Relaxed point defects in VAg3Te4 (P-43m)

Each is one defect in a periodic cell, named by the atoms that it adds and removes. Nearby atoms may have rearranged, and its site needn't be the most stable one. Unless it was free, the lattice is the bulk crystal's, which may come from another functional.

One interstitial H atom (Ag18HTe24V6, charge +1), loosely relaxed in r2SCAN+rVV10:
49
Lattice="-6.3189 -6.3189 6.3189 -6.3189 6.3189 6.3189 -6.3189 0 -12.6379" pbc="T T T"
Ag -6.483 -0.183 -9.235
Te -11.147 -1.515 -7.771
Te -7.887 1.503 -7.737
V -12.643 0.013 -6.263
Ag -12.54 3.162 -6.317
Ag -9.499 -0.047 -6.211
V -6.327 -0.026 -6.237
H -10.17 -3.701 -5.561
Te -7.822 -1.54 -4.715
Te -11.127 1.512 -4.725
Te -4.814 1.492 -4.749
Te -11.102 -4.801 -4.645
Ag -12.65 -0.029 -3.104
Ag -6.326 -0.001 -3.087
Te -11.116 -1.534 -1.473
Te -4.789 -1.51 -1.473
Te -14.187 1.466 -1.45
Te -7.839 1.519 -1.459
Te -11.1 4.753 -1.428
Ag -9.475 -6.287 0.027
Ag -12.614 -3.186 0.033
Ag -6.34 -3.135 0.017
Ag -9.477 -0.013 0.042
V -6.305 0.017 0.046
Ag -3.166 0.099 -0.039
Ag -6.303 3.172 0.018
Ag -15.8 -0.091 0.09
V -12.644 -0.04 0.056
Ag -12.674 3.121 0.054
Te -1.435 -1.415 1.398
Te -4.779 1.551 1.546
Te -7.831 4.815 1.52
Te -14.147 -1.586 1.578
Te -7.809 -1.488 1.57
Te -11.139 1.484 1.556
Ag -12.682 -0.007 3.191
Ag -6.283 0.034 3.2
Te -7.784 -4.786 4.746
Te -11.131 -1.508 4.799
Te -14.169 1.54 4.819
Te -7.803 1.55 4.839
V -12.634 0.019 6.316
Ag -9.469 0.005 6.28
Ag -6.406 -3.154 6.385
Te -11.089 1.541 7.794
Te -7.883 -1.484 7.876
Ag -12.598 0.019 9.413
Te -11.098 -1.48 11.072
V -12.606 0.027 12.521

One interstitial H atom (Ag18HTe24V6, charge -1), loosely relaxed in r2SCAN+rVV10:
49
Lattice="-6.3189 -6.3189 6.3189 -6.3189 6.3189 6.3189 -6.3189 0 -12.6379" pbc="T T T"
Ag -6.224 -0.05 -9.446
Te -7.777 1.471 -7.816
Ag -12.584 -3.101 -6.356
V -6.308 -0.026 -6.277
Ag -9.513 0.085 -6.253
V -12.881 -6.044 -6.049
H -13.834 -5.084 -5.102
Te -11.224 1.686 -4.9
Te -10.981 -4.818 -4.839
Te -7.878 -1.496 -4.78
Te -4.813 1.515 -4.775
Te -14.108 4.706 -4.816
Ag -12.644 0.116 -3.191
Ag -6.321 -0.024 -3.13
Te -16.766 -2.177 -2.184
Te -11.139 -1.479 -1.566
Te -4.838 -1.575 -1.483
Te -14.287 1.415 -1.451
Te -7.827 1.52 -1.486
Te -11.109 4.753 -1.432
Ag -16.344 -0.292 -0.295
Ag -12.627 -3.129 0.009
V -12.658 0.005 -0.027
Ag -9.507 0.01 0.009
V -6.338 -0.028 0.014
Ag -3.167 -0.04 -0.045
Ag -12.751 3.118 -0.005
Ag -6.309 3.191 0.024
Ag -6.338 -3.22 0.087
Ag -9.442 6.273 0.091
Te -14.261 -1.446 1.381
Te -7.861 -1.504 1.549
Te -11.169 1.518 1.525
Te -4.814 1.47 1.498
Te -7.708 4.871 1.632
Ag -12.719 -0.054 3.126
Ag -6.403 0.068 3.201
Te -7.786 -4.824 4.691
Te -11.109 -1.494 4.784
Te -4.773 -1.439 4.772
Te -14.183 1.498 4.821
Te -7.756 1.688 4.899
Ag -6.021 3.764 6.017
V -12.637 -0.015 6.311
Ag -9.481 0.109 6.285
V -6.31 0.063 6.295
Te -7.811 -1.453 7.783
Te -11.215 1.39 7.942
Ag -12.348 -0.307 10.049

One interstitial H atom (Ag18HTe24V6, atomic moments summing to 1 μB), loosely relaxed in r2SCAN+rVV10:
49
Lattice="-6.3189 -6.3189 6.3189 -6.3189 6.3189 6.3189 -6.3189 0 -12.6379" pbc="T T T"
Ag -6.793 -0.461 -9.008
Te -11.103 -1.549 -7.717
Te -7.874 1.527 -7.649
Ag -12.514 3.202 -6.384
V -12.633 0.011 -6.264
Ag -9.498 -0.039 -6.15
V -6.307 0.009 -6.152
H -10.217 -3.893 -5.433
Te -11.151 1.55 -4.73
Te -4.748 1.545 -4.685
Te -11.284 -4.971 -4.65
Te -7.822 -1.511 -4.626
Ag -12.695 0.036 -3.1
Ag -6.277 0.037 -3.055
Te -11.134 -1.489 -1.493
Te -4.746 -1.477 -1.453
Te -14.195 1.518 -1.409
Te -7.831 1.538 -1.449
Te -11.106 4.775 -1.348
Ag -3.099 0.157 -0.05
Ag -9.46 -6.216 0.028
Ag -6.347 -3.119 -0.021
Ag -15.846 -0.121 0.024
Ag -9.466 -0.013 0.037
Ag -6.252 3.164 0.026
Ag -12.565 -3.148 0.084
V -12.653 -0.008 0.067
V -6.287 0.025 0.053
Ag -12.677 3.145 0.141
Te -7.819 4.83 1.463
Te -14.176 -1.555 1.564
Te -7.8 -1.492 1.575
Te -11.106 1.482 1.578
Te -4.747 1.537 1.57
Ag -12.669 -0.021 3.178
Ag -6.225 -0.026 3.214
Te -7.848 -4.71 4.589
Te -11.103 -1.523 4.766
Te -7.769 1.524 4.805
Te -14.167 1.56 4.761
V -12.624 0.024 6.264
Ag -9.447 -0.007 6.253
Ag -6.444 -3.191 6.358
Te -11.072 1.555 7.731
Te -7.741 4.906 7.704
Te -7.877 -1.485 7.879
Ag -12.59 0.053 9.338
Te -11.042 -1.528 10.909
V -12.614 0.031 12.312
